Relaxed structures: amorphous As22Ga18S60

A learned potential made each cell by melting and quenching, and DFT then relaxed it at 0 K.

A cell of the glass, with its volume free (As22Ga18S60), relaxed in r2SCAN+rVV10:
100
Lattice="13.5545 0 0 0 13.5545 0 0 0 13.5545" pbc="T T T"
As 13.538 1.074 0.132
S 6.124 6.602 0.124
Ga 3.071 9.683 0.094
As 9.136 1.604 1.031
Ga 3.741 3.769 1.038
As 11.189 10.15 0.953
S 6.18 13.102 1.077
S 2.084 7.978 1.175
Ga 3.733 12.701 1.471
S 1.744 2.918 1.577
S 10.2 8.139 1.57
S 0.993 12.068 1.661
As 12.323 7.295 1.78
S 11.784 5.093 1.896
S 5.736 3.105 2.032
As 5.197 7.27 2.022
S 4.119 10.544 1.981
S 9.688 11.523 1.957
S 3.583 5.616 2.535
As 9.657 5.456 2.56
S 8.842 3.199 2.721
Ga 5.928 0.95 2.917
Ga 2.344 9.296 3.036
S 0.497 10.716 3.047
S 3.754 0.262 3.448
Ga 1.971 1.816 3.524
S 6.617 6.206 3.543
As 11.964 2.547 3.899
As 5.191 4.532 3.932
As 9.938 10.381 3.904
S 12.914 7.764 3.964
S 13.501 0.873 4.058
S 7.603 0.248 4.189
S 7.686 9.909 4.177
S 13.36 4.252 4.786
S 9.801 5.679 4.784
Ga 8.646 2.122 4.854
S 3.408 8.639 4.916
Ga 11.974 6.164 5.213
S 10.307 12.129 5.296
S 2.807 2.85 5.368
S 10.759 1.974 5.697
S 2.008 12.438 5.741
S 7.157 3.427 5.993
As 2.3 6.971 5.977
As 0.858 2.858 6.441
As 7.759 10.019 6.435
S 4.243 5.818 6.519
S 9.852 8.892 6.555
S 13.186 9.981 6.594
As 3.721 13.372 6.736
S 6.439 8.269 6.829
S 4.995 11.58 6.86
Ga 11.073 10.858 6.986
S 12.203 6.52 7.559
Ga 0.918 11.621 7.566
Ga 6.549 2.389 7.889
S 8.437 5.782 7.893
S 7.634 0.283 8.049
S 13.035 13.355 7.989
S 1.332 4.286 8.115
Ga 10.087 7.259 8.13
S 2.174 7.822 8.064
Ga 13.539 8.36 8.221
As 3.542 4.777 8.435
S 4.373 2.683 8.52
As 9.499 3.941 8.527
Ga 6.133 12.153 8.756
As 5.484 8.922 8.855
S 10.335 11.405 9.058
S 2.389 11.168 9.231
As 2.857 13.337 9.332
S 7.128 10.316 9.598
S 10.805 1.232 9.826
S 7.708 3.192 9.84
As 11.984 12.687 9.839
S 5.993 7.028 10.03
Ga 8.488 0.995 10.079
S 10.928 4.634 10.158
S 9.657 8.036 10.226
S 13.366 9.465 10.179
S 4.874 13.376 10.221
As 2.627 4.691 11.287
Ga 11.578 8.813 11.307
As 9.965 6.129 11.583
S 2.662 6.758 11.755
S 4.423 9.764 11.932
S 8.08 13.356 11.945
Ga 11.236 1.936 11.979
Ga 4.915 7.565 11.957
As 1.442 13.134 12.146
S 13.38 2.72 12.199
S 12.002 6.764 12.264
S 4.289 3.718 12.386
S 10.442 10.43 12.447
S 3.367 0.124 13.004
S 9.608 3.126 12.987
S 11.622 0.049 13.286
As 6.948 1.243 13.28
S 1.036 11.094 13.275

A cell of the glass, with its volume free (As22Ga18S60), relaxed in r2SCAN+rVV10:
100
Lattice="13.7533 0 0 0 13.7533 0 0 0 13.7533" pbc="T T T"
S 2.7 7.539 0.028
S 7.65 13.735 0.194
S 8.709 6.343 0.346
Ga 6.56 6.837 0.655
S 13.745 12.446 0.9
As 5.628 13.426 1.009
Ga 6.727 3.167 1.26
As 1.002 1.656 1.38
As 13.521 5.957 1.411
S 5.32 5.108 1.544
S 2.227 3.547 1.631
S 6.047 8.87 1.647
S 3.116 10.815 1.624
As 11.702 11.735 1.626
As 11.732 4.092 1.673
S 12.221 7.763 1.702
Ga 3.711 8.623 1.66
S 5.119 1.745 1.973
S 10.674 13.686 2.06
S 8.749 2.84 2.154
Ga 1.167 11.674 2.696
S 6.401 12.384 2.85
S 12.953 2.962 3.251
Ga 4.351 11.692 3.358
S 3.099 7.29 3.45
S 2.716 13.341 3.475
S 10.575 5.178 3.728
Ga 4.996 5.842 3.71
Ga 11.798 7.183 3.834
Ga 6.505 8.837 3.98
S 0.146 10.159 3.964
As 8.127 1.821 4.107
As 9.912 10.122 4.056
Ga 11.234 0.072 4.252
S 6.812 6.738 4.604
S 3.69 4.242 4.73
S 13.67 6.025 4.686
As 12.101 4.091 5.005
S 4.728 10.081 5.023
S 7.908 10.26 5.016
S 13.355 13.707 5.03
S 10.116 1.837 5.206
S 7.379 3.642 5.217
S 10.841 8.499 5.354
As 2.948 8.635 5.357
S 10.644 11.804 5.423
Ga 12.995 11.517 5.561
As 2.724 0.565 5.659
S 4.971 0.775 5.763
Ga 5.336 2.985 5.838
Ga 3.263 5.341 6.743
S 2.75 12.357 6.675
As 0.13 6.774 6.899
S 4.096 7.444 6.855
S 11.933 5.84 7.543
S 1.221 4.936 7.566
S 13.455 10.555 7.566
S 4.8 4.009 7.967
Ga 1.003 12.274 8.134
As 8.778 5.656 8.269
S 6.838 1.875 8.632
As 10.636 7.41 8.604
S 7.135 12.136 8.648
As 8.455 0.276 8.725
S 13.458 0.293 8.724
S 3.554 2.541 8.741
S 9.876 3.807 8.74
As 4.988 0.677 9.106
S 7.169 9.104 9.539
S 10.189 10.865 9.815
As 4.181 10.402 9.87
S 2.486 12.154 9.947
S 2.971 8.548 10.082
S 13.265 3.776 10.278
S 7.729 5.813 10.357
Ga 11.101 4.574 10.54
As 8.055 11.108 10.467
S 11.132 6.87 10.693
S 8.891 0.444 10.902
As 0.088 0.492 10.914
S 13.431 10.534 11.03
As 7.742 7.899 11.337
S 4.969 0.56 11.378
Ga 11.45 11.632 11.563
As 1.102 12.021 11.748
S 11.875 0.121 11.81
S 2.413 4.022 11.907
Ga 7.06 1.093 12.047
S 4.676 10.653 12.043
As 0.31 4.141 12.247
S 5.731 7.09 12.242
Ga 3.851 8.535 12.162
S 10.384 3.549 12.398
Ga 8.552 4.759 12.499
S 6.726 3.369 12.701
S 13.286 6.101 12.899
S 2.399 0.842 13.563
S 10.549 11.06 13.596
S 13.101 2.642 13.738
As 3.566 2.791 13.721

A cell of the glass, with its volume free (As22Ga18S60), relaxed in r2SCAN+rVV10:
100
Lattice="13.4678 0 0 0 13.4678 0 0 0 13.4678" pbc="T T T"
S 13.273 11.516 0.215
S 13.046 2.158 0.474
Ga 13.216 7.849 0.909
S 4.614 13.263 0.935
S 7.847 1.704 1.13
As 6.453 12.016 1.09
S 4.512 3.603 1.287
As 10.996 2.109 1.37
S 5.371 9.942 1.538
Ga 5.677 1.687 1.73
S 0.051 5.669 1.724
S 10.755 13.153 1.872
S 9.084 9.698 2.107
As 12.682 11.846 2.336
S 9.952 6.257 2.407
S 6.476 6.718 2.715
As 3.316 10.307 2.737
S 0.995 13.308 2.654
S 12.742 8.928 2.849
Ga 7.022 8.923 2.925
S 1.933 2.525 3.108
Ga 11.729 5.123 3.078
Ga 9.171 11.811 3.163
S 7.028 12.499 3.205
Ga 10.608 8.237 3.26
S 11.364 2.887 3.412
As 3.99 3.591 3.441
S 5.317 1.884 4.003
As 3.847 12.429 4.078
S 3.227 8.727 4.246
S 1.601 12.7 4.518
As 6.297 5.866 4.71
S 8.242 4.486 4.832
As 1.067 2.596 5.145
As 1.168 5.234 5.062
S 6.851 9.573 5.064
S 12.49 5.693 5.18
S 9.616 11.521 5.335
S 12.128 0.177 5.48
S 8.23 1.102 5.502
S 10.153 8.098 5.504
As 11.842 11.432 5.453
S 4.401 11.872 6.14
As 7.074 2.875 6.174
Ga 3.823 9.681 6.239
As 6.987 7.749 6.292
S 2.877 2.34 6.422
Ga 10.244 0.984 6.526
As 12.159 8.466 6.475
S 11.199 3.065 6.916
As 9.698 4.68 6.888
S 1.712 5.844 7.131
S 5.012 8.101 7.431
S 11.767 10.425 7.541
S 1.864 9.944 7.571
Ga 2.149 3.777 7.995
S 8.095 3.695 8.072
S 7.545 11.668 8.12
S 0.425 12.997 8.275
S 10.072 13.03 8.347
As 11.658 6.835 8.359
S 5.619 1.081 8.452
S 6.876 9.863 8.551
As 2.284 11.884 8.909
S 0.37 3.275 9.367
S 9.983 8.116 9.378
Ga 1.782 8.852 9.634
S 3.784 4.009 9.684
As 9.985 1.29 9.828
Ga 6.651 13.057 9.829
As 5.77 2.826 9.862
S 13.244 7.474 9.918
Ga 0.219 0.95 10.008
S 6.667 6.466 10.044
S 3.13 7.154 10
Ga 11.685 8.856 10.817
As 5.874 9.69 10.767
S 1.718 10.756 10.798
S 11.565 11.068 10.835
Ga 2.077 3.06 10.976
Ga 8.358 7.556 10.991
S 5.247 11.782 11.053
S 8.481 0.074 11.187
S 11.704 0.949 11.201
S 1.978 0.895 11.44
S 8.709 3.567 11.395
S 7.917 9.672 11.729
S 5.342 1.814 11.807
S 11.481 5.219 12.038
As 6.227 5.588 12.133
Ga 2.74 6.794 12.193
Ga 7.542 1.884 12.413
S 1.874 4.593 12.639
S 11.273 8.483 13.05
As 11.181 10.884 13.019
S 8.254 6.474 13.084
S 4.854 7.023 13.145
As 9.667 4.515 13.162
S 1.572 8.437 13.226
Ga 13.164 4.36 13.347

A cell of the glass, with its volume free (As22Ga18S60), relaxed in r2SCAN+rVV10:
100
Lattice="13.5236 0 0 0 13.5236 0 0 0 13.5236" pbc="T T T"
S 7.539 2.388 0.27
S 10.196 4.174 0.419
As 7.319 10.431 0.374
As 1.417 7.256 0.467
S 7.311 12.628 0.467
S 12.544 7.024 0.744
S 9.597 10.145 0.764
Ga 13.145 13.237 1.377
Ga 9.236 12.329 1.646
S 10.871 0.407 1.739
S 6.383 9.262 1.963
S 0.933 1.34 2.231
As 12.857 2.91 2.372
S 4.017 3.12 2.364
S 0.025 11.25 2.4
S 7.353 5.325 2.593
Ga 12.651 6.208 2.91
S 4.725 12.724 2.953
Ga 6.087 3.58 3.123
S 2.828 9.88 3.148
S 0.617 4.559 3.182
S 7.179 1.549 3.362
S 10.415 6.286 3.445
Ga 5.123 10.565 3.438
As 9.179 4.302 3.492
As 1.824 11.899 3.51
S 8.521 11.835 3.754
S 3.658 6.682 3.927
S 13.327 8.119 4.012
As 10.467 0.802 4.12
As 10.464 10.86 4.248
As 3.722 2.241 4.401
S 11.934 2.485 4.44
As 5.616 0.506 4.565
Ga 2.073 8.19 4.639
As 5.835 7.639 4.828
S 11.612 12.6 5.124
S 5.301 3.608 5.382
S 5.518 9.751 5.484
S 8.79 4.421 5.709
Ga 10.239 6.146 5.841
Ga 3.94 5.434 5.907
S 8.784 7.937 6.123
S 0.717 0.52 6.233
As 1.234 11.916 6.16
Ga 13.058 7.872 6.378
As 9.886 9.788 6.437
S 8.492 0.691 6.603
S 2.046 4.573 6.725
S 1.693 8.41 6.807
As 7.232 12.305 6.819
S 12.135 5.923 6.934
S 5.457 6.823 6.863
S 3.188 11.721 7.155
S 11.859 9.672 7.342
S 3.643 1.574 7.416
S 11.267 2.176 7.643
S 8.715 10.927 7.962
As 10.122 0.327 8.191
Ga 13.303 1.298 8.256
As 2.897 3.466 8.503
As 7.437 2.433 8.824
S 6.169 12.381 8.83
Ga 4.612 0.486 9.085
S 8.585 4.292 9.167
Ga 2.635 11.037 9.295
S 0.993 2.775 9.446
S 0.629 10.107 9.574
S 12.825 13.02 9.578
S 8.52 7.825 9.656
S 5.09 6.005 9.752
S 8.8 1.036 9.966
S 3.928 9.213 9.999
Ga 7.293 5.963 10.056
S 1.473 6.204 10.219
S 5.599 2.309 10.384
S 2.999 13.051 10.469
Ga 1.752 8.445 10.572
S 11.223 6.18 10.826
S 10.746 9.722 10.794
As 12.289 0.471 11.525
As 9.768 7.746 11.513
S 6.909 9.672 11.934
Ga 4.886 5.752 11.95
S 10.395 12.739 12.002
As 4.639 12.587 12.101
Ga 4.592 9.304 12.202
As 1.591 5.383 12.261
As 8.681 3.735 12.352
S 7.272 5.626 12.419
S 3.361 4.1 12.495
Ga 5.798 1.855 12.584
S 0.042 3.887 12.62
As 11.335 10.782 12.635
S 1.081 8.971 12.699
Ga 11.8 5.33 12.814
S 0.168 12.721 12.751
S 4.072 0.78 13.425
S 4.229 7.407 13.358
S 3.69 11.054 13.357

A cell of the glass, with its volume free (As22Ga18S60), relaxed in r2SCAN+rVV10:
100
Lattice="13.649 0 0 0 13.649 0 0 0 13.649" pbc="T T T"
S 1.666 12.362 0.053
S 7.99 1.167 0.486
S 0.289 1.808 0.541
S 12.549 10.115 0.512
S 5.249 13.092 0.526
S 9.679 8.137 0.571
S 8.277 10.936 0.856
As 2.329 1.195 1.245
S 5.968 8.006 1.214
As 1.053 10.37 1.182
Ga 0.711 3.892 1.258
As 10.534 6.188 1.523
S 3.005 3.616 1.571
S 10.828 2.851 1.924
Ga 7.971 7.852 2.16
Ga 9.038 1.41 2.442
S 11.949 7.513 2.682
S 8.771 5.888 2.909
S 2.608 7.952 2.867
S 4.166 11.456 2.942
As 7.807 11.528 2.943
Ga 4.822 7.223 2.963
S 9.784 12.907 3.115
S 1.715 0.741 3.334
S 0.508 10.858 3.253
S 5.175 1.494 3.37
S 13.642 4.074 3.545
Ga 4.013 3.552 3.611
S 8.61 9.497 3.79
Ga 2.57 10.139 3.932
As 11.702 2.947 4.004
Ga 3.633 13.378 4.006
S 5.31 5.293 4.065
S 8.215 2.651 4.156
Ga 12.673 6.137 4.243
As 2.284 6.556 4.757
S 5.233 8.703 4.768
S 12.308 1.106 4.965
As 6.753 1.223 5.04
Ga 10.558 13.195 5.282
S 2.525 3.061 5.428
S 10.967 4.896 5.377
S 0.356 7.293 5.628
Ga 7.267 9.281 5.761
S 11.675 11.33 5.793
S 6.929 11.506 6.053
S 2.491 9.889 6.198
S 3.742 13.15 6.239
As 3.688 8.047 6.344
S 5.848 2.796 6.582
S 9.142 0.411 6.819
Ga 3.744 1.61 6.812
S 2.823 4.64 6.758
S 7.829 7.669 7.178
As 12.059 5.187 7.434
S 13.017 3.177 7.543
As 8.036 12.315 7.846
S 11.124 8.957 8.047
As 11.043 11.201 7.962
As 7.206 2.072 8.403
Ga 1.378 3.781 8.372
S 10.032 4.835 8.426
S 6.307 0.054 8.641
S 2.825 1.957 8.917
As 12.425 0.473 9.017
Ga 6.691 8.261 8.984
S 12.899 11.861 9.116
S 5.953 10.43 9.338
S 5.041 6.847 9.686
As 4.089 3.835 9.814
S 1.227 5.515 9.757
S 10.366 0.822 9.982
S 0.2 8.56 9.982
S 6.189 3.052 10.157
Ga 11.615 8.787 10.241
As 11.064 4.631 10.41
S 3.041 9.656 10.477
S 13.574 1.065 10.89
S 8.114 8.72 10.869
S 4.118 12.605 11.278
S 11.026 6.732 11.375
As 4.533 8.194 11.394
S 7.778 12.491 11.415
As 6.588 10.368 11.489
S 10.615 10.379 11.517
As 9.152 3.535 11.66
As 1.351 8.977 11.794
Ga 11.551 1.165 11.884
Ga 1.828 5.076 11.868
S 3.559 3.585 11.959
As 5.786 0.188 12.124
Ga 8.958 7.092 12.307
As 12.407 11.428 12.348
S 2.862 7.188 12.579
S 7.961 5.118 12.669
S 10.965 3.103 13.041
As 3.78 11.57 13.321
S 0.252 5.487 13.442
Ga 8.847 12.847 13.447
S 11.178 13.126 13.444

A cell of the glass, with its volume free (As22Ga18S60), relaxed in r2SCAN+rVV10:
100
Lattice="13.642 0 0 0 13.642 0 0 0 13.642" pbc="T T T"
Ga 12.4 4.836 0.009
S 5.965 2.913 0.21
As 7.961 6.15 0.164
S 9.256 11.345 0.221
S 12.15 2.559 0.337
S 4.597 12.129 0.338
Ga 10.405 13.45 0.379
S 1.454 0.327 0.459
S 12.39 9.236 0.63
Ga 0.305 11.906 0.589
S 5.432 8.783 0.791
As 5.547 6.585 1.01
S 8.884 7.998 0.98
S 8.973 1.164 1.366
S 2.996 3.221 1.585
S 8.377 4.553 1.662
Ga 10.878 10.562 1.723
S 12.086 6.056 1.848
S 12.099 12.595 1.808
S 1.753 10.572 1.862
Ga 3.539 12.063 2.328
Ga 1.886 1.378 2.498
S 2.75 4.93 2.732
Ga 10.242 5.155 2.769
Ga 4.983 8.913 3.008
Ga 8.772 8.358 3.21
As 13.105 3.817 3.55
S 13.586 1.655 3.605
S 3.182 7.769 3.617
S 3.223 0.119 3.726
S 9.864 10.242 3.654
S 5.152 11.095 3.699
Ga 1.499 9.204 3.771
S 11.008 3.347 3.958
S 6.745 8.217 4.319
S 6.254 4.188 4.371
S 13.29 8.015 4.355
S 9.559 6.561 4.468
Ga 3.927 4.534 4.722
As 0.406 12.366 4.916
Ga 7.318 6.124 5.039
S 6.331 1.179 5.392
S 1.771 10.572 5.637
Ga 4.124 10.946 5.746
S 12.043 11.718 5.734
S 3.028 2.704 5.825
S 0.186 4.906 6.054
S 3.809 6.256 6.237
As 0.44 7.407 6.363
S 8.859 2.782 6.572
As 6.509 3.036 6.564
S 1.053 13.55 6.722
As 13.029 1.398 7.003
S 8.033 12.167 6.959
S 4.8 9.294 7.075
As 1.791 3.872 7.257
S 7.294 6.154 7.321
S 4.121 12.678 7.277
Ga 6.25 13.552 7.295
S 12.192 7.928 7.368
As 9.505 6.155 7.542
S 9.943 3.774 7.944
As 12.435 11.808 7.975
As 3.944 5.095 8.136
S 11.666 0.279 8.466
S 0.837 2.32 8.549
S 10.592 10.512 8.522
Ga 4.082 10.72 8.663
S 6.246 1.433 9.015
As 8.735 11.684 8.981
S 12.549 4.874 9.418
S 1.965 10.407 9.445
S 3.328 6.788 9.466
Ga 11.886 7.075 9.507
As 7.203 9.694 9.54
S 9.578 7.038 9.557
As 8.172 0.898 10.142
S 5.575 10.978 10.343
S 6.273 4.978 10.453
As 11.094 3.764 10.692
As 5.181 6.878 10.842
S 12.894 8.401 11.056
S 2.998 13.147 11.075
S 8.542 2.821 11.294
S 3.098 3.157 11.313
As 2.325 11.001 11.581
S 7.972 9.443 11.651
As 9.879 10.598 11.823
S 11.123 0.126 11.873
As 12.519 1.841 11.941
S 7.313 13.457 11.896
S 0.146 11.501 12.019
Ga 5.075 3.962 12.124
S 10.675 5.295 12.225
As 11.246 8.459 12.537
S 0.833 5.377 12.795
As 1.582 3.33 12.944
S 4.206 6.096 12.871
As 3.633 0.283 13.072
Ga 7.745 1.672 13.193
